Relaxed structures: Fd-3m Gd2Sn2O7(110) on F-43m AlP(110)

1 cell of Gd2Sn2O7(110) on 4 of AlP(110), with [1-10] along [1-10]; the film is strained by +4.8% and +4.8% in the plane and −3.0% along its normal. The learned potential PET-MAD placed the film on the substrate, for up to three pairs of terminations. DFT then relaxed up to 6 Å on each side of the interface, with the rest of the substrate held and the rest of the film rigid, and the same atoms of each slab alone.

The interface (40 Al, 20 Gd, 70 O, 40 P and 20 Sn atoms), relaxed in r2SCAN+rVV10:
190
Lattice="7.7267 0 0 0 10.9272 0 0 0 50.4" pbc="T T F"
P 3.858 1.223 6.587
P 7.722 1.223 6.587
P 3.858 6.686 6.587
P 7.722 6.686 6.587
Al 1.927 2.326 7.194
Al 5.791 2.326 7.194
Al 1.927 7.79 7.194
Al 5.791 7.79 7.194
Al 3.863 0.003 8.609
Al 7.726 0.003 8.609
Al 3.863 5.467 8.609
Al 7.726 5.467 8.609
P 1.93 4.099 8.703
P 5.793 4.099 8.703
P 1.93 9.562 8.703
P 5.793 9.562 8.703
P 0 1.342 10.602
P 3.863 1.342 10.602
Al 1.933 2.717 10.641
Al 5.796 2.717 10.641
P 0 6.806 10.602
P 3.863 6.806 10.602
Al 1.933 8.181 10.641
Al 5.796 8.181 10.641
Al 0 0 12.549
Al 3.863 0 12.549
P 1.932 4.098 12.549
P 5.795 4.098 12.549
Al 0 5.464 12.549
Al 3.863 5.464 12.549
P 1.932 9.561 12.549
P 5.795 9.561 12.549
P 0 1.366 14.48
P 3.863 1.366 14.48
Al 1.932 2.732 14.48
Al 5.795 2.732 14.48
P 0 6.83 14.48
P 3.863 6.83 14.48
Al 1.932 8.195 14.48
Al 5.795 8.195 14.48
Al 0 0 16.412
Al 3.863 0 16.412
P 1.932 4.098 16.412
P 5.795 4.098 16.412
Al 0 5.464 16.412
Al 3.863 5.464 16.412
P 1.932 9.561 16.412
P 5.795 9.561 16.412
P 0 1.366 18.344
P 3.863 1.366 18.344
Al 1.932 2.732 18.344
Al 5.795 2.732 18.344
P 0 6.83 18.344
P 3.863 6.83 18.344
Al 1.932 8.195 18.344
Al 5.795 8.195 18.344
P 1.931 9.641 20.226
P 5.794 9.603 20.208
Al 3.88 0.075 20.338
Al 7.708 0.075 20.338
P 1.932 4.058 20.289
P 5.795 4.054 20.315
Al 0.004 5.412 20.255
Al 3.859 5.413 20.256
Al 5.795 8.047 21.961
Al 1.931 8.091 21.963
P 0.015 6.757 22.195
P 3.847 6.758 22.195
P 0.007 1.476 22.313
P 3.854 1.473 22.315
Al 1.931 2.881 22.375
Al 5.793 2.898 22.433
P 5.797 9.564 23.684
P 1.932 9.603 23.823
Al 3.918 10.893 24.111
Al 7.676 10.897 24.11
Al 0.037 5.415 24.214
Al 3.82 5.415 24.212
P 1.929 4.035 24.386
P 5.792 4.139 24.437
Sn 1.928 7.826 25.501
O 0.284 6.669 25.558
O 3.573 6.669 25.559
O 4.04 0.02 25.916
O 7.557 0.028 25.914
Gd 5.803 9.444 26.28
O 1.91 8.134 27.474
Sn 0.049 0.813 27.745
Sn 3.819 0.81 27.745
O 5.797 4.817 27.74
O 5.792 7.765 27.694
O 1.935 1.563 27.771
Gd 3.942 6.159 27.801
Gd 7.656 6.17 27.808
O 1.933 5.189 27.949
O 5.797 0.079 27.954
O 4.161 2.288 29.055
O 7.433 2.294 29.051
O 0.319 10.286 29.117
O 3.553 10.267 29.107
Gd 1.931 3.551 29.326
Sn 5.797 3.623 29.373
Sn 1.926 8.955 29.361
Gd 5.76 8.922 29.578
O 0.33 7.625 29.707
O 3.535 7.627 29.701
O 4.149 4.836 29.829
O 7.441 4.838 29.831
O 1.933 2.106 31.238
O 5.795 2.594 31.179
O 5.793 7.218 31.228
O 1.933 9.904 31.188
Gd 0.003 0.834 31.268
Gd 3.872 0.851 31.275
O 1.932 5.378 31.321
Sn 0.033 6.266 31.253
Sn 3.829 6.263 31.251
O 5.794 10.453 31.27
O 4.19 4.91 32.739
O 7.402 4.911 32.741
O 0.324 7.649 32.741
O 3.54 7.65 32.737
Gd 1.93 3.546 33.015
Sn 5.796 3.546 33.013
Sn 1.932 9.012 33.012
Gd 5.797 9.014 33.012
O 4.191 2.182 33.284
O 7.405 2.186 33.286
O 0.323 10.375 33.282
O 3.539 10.375 33.283
Sn 0.002 0.815 34.801
Sn 3.864 0.815 34.802
O 1.933 1.78 34.799
O 5.795 4.507 34.801
O 1.933 4.947 34.8
Gd -0.001 6.28 34.801
Gd 3.866 6.28 34.8
O 5.796 7.612 34.802
O 1.933 8.054 34.801
O 5.797 10.777 34.802
O 4.187 2.185 36.319
O 7.404 2.186 36.316
O 0.327 10.373 36.317
O 3.539 10.374 36.319
Sn 5.796 3.549 36.59
Gd 1.933 3.551 36.59
Sn 1.933 9.009 36.591
Gd 5.794 9.009 36.593
O 4.187 4.912 36.86
O 7.402 4.911 36.862
O 0.328 7.646 36.862
O 3.542 7.649 36.864
Gd 0.003 0.816 38.378
Gd 3.863 0.817 38.379
O 1.932 2.148 38.38
O 5.796 2.59 38.379
O 1.934 5.314 38.38
Sn 0.001 6.279 38.38
Sn 3.866 6.279 38.379
O 5.796 7.244 38.377
O 1.931 9.97 38.379
O 5.796 10.41 38.378
O 4.158 4.872 39.86
O 7.434 4.872 39.863
O 0.287 7.656 39.853
O 3.577 7.656 39.852
Gd 5.795 8.921 40.016
Sn 1.933 8.979 40.095
Gd 1.933 3.63 40.292
Sn 5.796 3.635 40.336
O 0.246 10.312 40.338
O 3.619 10.311 40.338
O 4.242 2.204 40.633
O 7.348 2.206 40.635
O 1.932 1.568 41.797
O 1.931 5.185 41.785
O 1.931 8.022 41.815
Sn 0.084 0.666 41.893
Sn 3.784 0.666 41.895
Gd 0.003 6.323 41.884
Gd 3.858 6.325 41.886
O 5.795 7.772 41.854
O 5.793 4.886 41.994
O 5.796 10.904 42.137
O 0.388 10.34 43.437
O 3.473 10.344 43.44
Gd 5.804 9 43.535
Sn 1.933 8.866 43.6
O 0.157 7.773 43.835
O 3.706 7.768 43.836

The strained slab of Fd-3m Gd2Sn2O7(110) alone (20 Gd, 70 O and 20 Sn atoms), relaxed in r2SCAN+rVV10:
110
Lattice="7.7267 0 0 0 10.9272 0 0 0 32" pbc="T T F"
O 3.662 7.801 6.939
O 0.172 7.811 6.952
Sn 1.925 8.903 7.193
Gd 5.796 9.097 7.231
O 0.371 10.364 7.371
O 3.472 10.363 7.38
O 5.789 0.026 8.651
O 5.784 4.982 8.807
Sn 0.073 0.684 8.914
Sn 3.777 0.663 8.93
Gd 3.84 6.383 8.9
Gd 7.725 6.398 8.9
O 5.78 7.85 8.928
O 1.934 1.558 9.025
O 1.916 5.216 8.959
O 1.929 8.106 8.997
O 7.368 2.32 10.038
O 4.254 2.228 10.141
Gd 1.856 3.599 10.437
Sn 5.786 3.699 10.424
O 0.24 10.344 10.465
O 3.627 10.321 10.491
Sn 1.923 8.997 10.745
Gd 5.756 8.926 10.826
O 4.124 4.88 10.928
O 7.458 4.874 10.939
O 0.288 7.665 10.974
O 3.559 7.667 10.982
O 5.763 2.688 12.323
Gd 3.977 0.995 12.406
O 1.948 2.167 12.382
Sn 3.836 6.242 12.442
Sn 0.017 6.253 12.444
O 5.789 7.203 12.45
Gd 0.073 0.789 12.494
O 1.924 5.38 12.492
O 1.865 9.988 12.46
O 5.82 10.491 12.493
O 4.19 4.914 13.943
O 7.402 4.915 13.945
O 0.324 7.653 13.945
O 3.54 7.654 13.941
Gd 1.93 3.55 14.219
Sn 5.796 3.55 14.217
Sn 1.932 9.016 14.216
Gd 5.797 9.018 14.216
O 4.191 2.186 14.488
O 7.405 2.189 14.49
O 0.323 10.379 14.486
O 3.539 10.379 14.488
Sn 0.002 0.819 16.005
Sn 3.864 0.819 16.006
O 1.933 1.784 16.003
O 5.795 4.511 16.005
O 1.933 4.95 16.004
Gd -0.001 6.284 16.005
Gd 3.866 6.284 16.004
O 5.796 7.616 16.006
O 1.933 8.058 16.005
O 5.797 10.781 16.006
O 4.187 2.189 17.523
O 7.404 2.19 17.52
O 0.327 10.377 17.521
O 3.539 10.378 17.523
Gd 1.933 3.555 17.794
Sn 5.796 3.553 17.794
Sn 1.933 9.013 17.795
Gd 5.793 9.013 17.797
O 4.186 4.916 18.064
O 7.402 4.915 18.066
O 0.327 7.649 18.067
O 3.542 7.653 18.068
Gd 0.003 0.82 19.582
Gd 3.863 0.82 19.583
O 1.932 2.152 19.584
O 5.796 2.594 19.583
O 1.934 5.317 19.585
Sn 0.001 6.283 19.585
Sn 3.866 6.282 19.584
O 5.796 7.248 19.581
O 1.931 9.974 19.583
O 5.796 10.414 19.582
O 4.157 4.876 21.064
O 7.434 4.876 21.067
O 0.287 7.66 21.057
O 3.577 7.66 21.056
Gd 5.795 8.925 21.22
Sn 1.932 8.983 21.299
Gd 1.933 3.634 21.496
Sn 5.796 3.639 21.54
O 0.246 10.316 21.542
O 3.619 10.315 21.542
O 4.242 2.208 21.837
O 7.348 2.209 21.839
O 1.932 1.572 23.001
O 1.931 5.189 22.989
O 1.931 8.026 23.019
Sn 0.084 0.67 23.097
Sn 3.784 0.67 23.099
Gd 0.003 6.327 23.088
Gd 3.858 6.329 23.09
O 5.795 7.776 23.058
O 5.793 4.889 23.198
O 5.796 10.908 23.341
O 0.388 10.344 24.641
O 3.473 10.348 24.644
Gd 5.804 9.004 24.739
Sn 1.933 8.87 24.804
O 0.156 7.777 25.039
O 3.706 7.772 25.04
